Relaxed structures: I4/mmm Na2HgO2(001) on Fm-3m Cs2PbCl6(100)

5 cells of Na2HgO2(001) on 1 of Cs2PbCl6(100), with [120] along [011]; the film is strained by −2.0% and −2.0% in the plane and +0.7% along its normal. The learned potential PET-MAD placed the film on the substrate, for up to three pairs of terminations. DFT then relaxed up to 6 Å on each side of the interface, with the rest of the substrate held and the rest of the film rigid, and the same atoms of each slab alone.

The interface (24 Cl, 8 Cs, 15 Hg, 30 Na, 30 O and 4 Pb atoms), relaxed in r2SCAN+rVV10:
111
Lattice="7.3373 0 0 0 7.3373 0 0 0 56" pbc="T T F"
Cl 3.666 3.662 7.39
Cs 3.661 7.33 7.693
Cl 1.885 1.861 9.97
Cl 5.452 1.857 9.968
Pb 3.671 3.663 9.953
Cl 1.885 5.463 9.968
Cl 5.454 5.464 9.965
Cl 3.673 3.666 12.494
Cs 0.005 3.665 12.562
Cs 3.672 7.333 12.628
Cl 7.335 7.334 12.664
Pb 0 0 15.207
Cl 1.799 1.799 15.207
Cl 5.538 1.799 15.207
Cl 1.799 5.538 15.207
Cl 5.538 5.538 15.207
Cl 0 0 17.751
Cs 3.669 0 17.801
Cs 0 3.669 17.801
Cl 3.669 3.669 17.851
Cl 1.87 1.87 20.395
Cl 5.468 1.87 20.395
Pb 3.669 3.669 20.395
Cl 1.87 5.468 20.395
Cl 5.468 5.468 20.395
Cl 3.67 3.679 22.944
Cs 3.663 0.012 23.009
Cl 7.319 0.012 23.037
Cs 7.331 3.692 22.959
Cl 1.787 1.864 25.541
Pb 7.335 0.043 25.582
Cl 5.515 1.834 25.598
Cl 1.811 5.586 25.605
Cl 5.521 5.582 25.628
Cs 7.315 3.717 27.801
Cl 0.076 0.094 28.2
Na 6.027 1.273 30.49
Na 4.521 4.291 30.538
Na 3.072 7.208 30.528
Na 1.673 2.769 30.637
Na 0.15 5.843 30.581
O 6.77 3.553 30.773
O 2.319 4.998 30.933
O 3.862 2.076 30.955
O 5.263 6.451 31.002
O 0.909 0.647 31.084
Hg 6.745 3.55 32.774
Hg 3.84 2.078 32.934
Hg 2.332 5.017 32.916
Hg 0.88 0.629 33.047
Hg 5.264 6.475 32.974
O 6.74 3.553 34.766
O 3.802 2.087 34.916
O 2.342 5.03 34.899
O 0.868 0.62 35.016
O 5.277 6.495 34.952
Na 6.005 1.364 35.304
Na 1.603 2.833 35.293
Na 4.545 4.287 35.283
Na 0.135 5.745 35.298
Na 3.076 7.224 35.316
Na 0.872 0.622 37.248
Na 3.807 2.09 37.248
Na 6.742 3.557 37.248
Na 2.34 5.024 37.248
Na 5.275 6.492 37.248
O 6.008 1.356 37.631
O 1.606 2.823 37.631
O 4.54 4.291 37.631
O 0.138 5.758 37.631
O 3.073 7.226 37.631
Hg 6.006 1.356 39.63
Hg 1.603 2.823 39.63
Hg 4.538 4.29 39.63
Hg 0.136 5.758 39.63
Hg 3.071 7.226 39.63
O 6.008 1.355 41.629
O 1.606 2.823 41.629
O 4.541 4.29 41.629
O 0.138 5.758 41.629
O 3.073 7.225 41.629
Na 0.872 0.622 42.012
Na 3.807 2.089 42.012
Na 6.742 3.557 42.012
Na 2.34 5.024 42.012
Na 5.275 6.492 42.012
Na 6.008 1.356 43.948
Na 1.606 2.823 43.948
Na 4.541 4.291 43.948
Na 0.139 5.758 43.948
Na 3.073 7.226 43.948
O 0.87 0.622 44.316
O 3.805 2.09 44.316
O 6.74 3.557 44.316
O 2.338 5.025 44.316
O 5.273 6.492 44.316
Hg 0.872 0.622 46.301
Hg 3.807 2.089 46.301
Hg 6.742 3.557 46.301
Hg 2.339 5.024 46.301
Hg 5.274 6.492 46.301
O 0.878 0.621 48.294
O 3.813 2.088 48.294
O 6.748 3.555 48.294
O 2.346 5.023 48.294
O 5.28 6.49 48.294
Na 6.013 1.355 48.628
Na 1.61 2.822 48.628
Na 4.545 4.29 48.628
Na 0.143 5.757 48.628
Na 3.078 7.225 48.628

The strained slab of I4/mmm Na2HgO2(001) alone (15 Hg, 30 Na and 30 O atoms), relaxed in r2SCAN+rVV10:
75
Lattice="7.3373 0 0 0 7.3373 0 0 0 32" pbc="T T F"
Na 6.015 1.364 6.984
Na 1.612 2.832 6.984
Na 4.548 4.299 6.984
Na 0.145 5.766 6.984
Na 3.08 7.234 6.984
O 0.879 0.63 7.331
O 3.814 2.098 7.332
O 6.749 3.565 7.332
O 2.346 5.033 7.331
O 5.281 6.5 7.331
Hg 0.877 0.631 9.315
Hg 3.812 2.098 9.315
Hg 6.747 3.566 9.315
Hg 2.345 5.033 9.315
Hg 5.28 6.501 9.315
O 0.876 0.631 11.294
O 3.811 2.099 11.294
O 6.746 3.566 11.294
O 2.343 5.034 11.293
O 5.278 6.501 11.293
Na 6.012 1.365 11.684
Na 1.61 2.833 11.684
Na 4.544 4.3 11.684
Na 0.142 5.768 11.683
Na 3.077 7.235 11.683
Na 0.875 0.63 13.619
Na 3.811 2.098 13.619
Na 6.745 3.565 13.619
Na 2.343 5.032 13.619
Na 5.278 6.5 13.619
O 6.011 1.364 14.003
O 1.609 2.831 14.003
O 4.544 4.299 14.003
O 0.141 5.766 14.003
O 3.076 7.234 14.003
Hg 6.009 1.363 16.002
Hg 1.607 2.831 16.002
Hg 4.542 4.298 16.002
Hg 0.139 5.766 16.002
Hg 3.074 7.233 16.002
O 6.011 1.363 18
O 1.609 2.831 18
O 4.544 4.298 18
O 0.141 5.766 18
O 3.076 7.233 18
Na 0.875 0.63 18.384
Na 3.81 2.097 18.384
Na 6.745 3.565 18.384
Na 2.343 5.032 18.384
Na 5.278 6.5 18.384
Na 6.012 1.364 20.32
Na 1.609 2.831 20.32
Na 4.544 4.299 20.32
Na 0.142 5.766 20.32
Na 3.077 7.234 20.32
O 0.874 0.63 20.687
O 3.809 2.098 20.687
O 6.744 3.565 20.687
O 2.341 5.033 20.687
O 5.276 6.5 20.687
Hg 0.875 0.63 22.672
Hg 3.81 2.097 22.672
Hg 6.745 3.565 22.672
Hg 2.343 5.032 22.672
Hg 5.277 6.5 22.672
O 0.881 0.628 24.666
O 3.816 2.096 24.666
O 6.751 3.563 24.666
O 2.349 5.031 24.666
O 5.284 6.498 24.666
Na 6.016 1.363 24.999
Na 1.614 2.83 24.999
Na 4.549 4.298 24.999
Na 0.146 5.765 24.999
Na 3.081 7.232 24.999
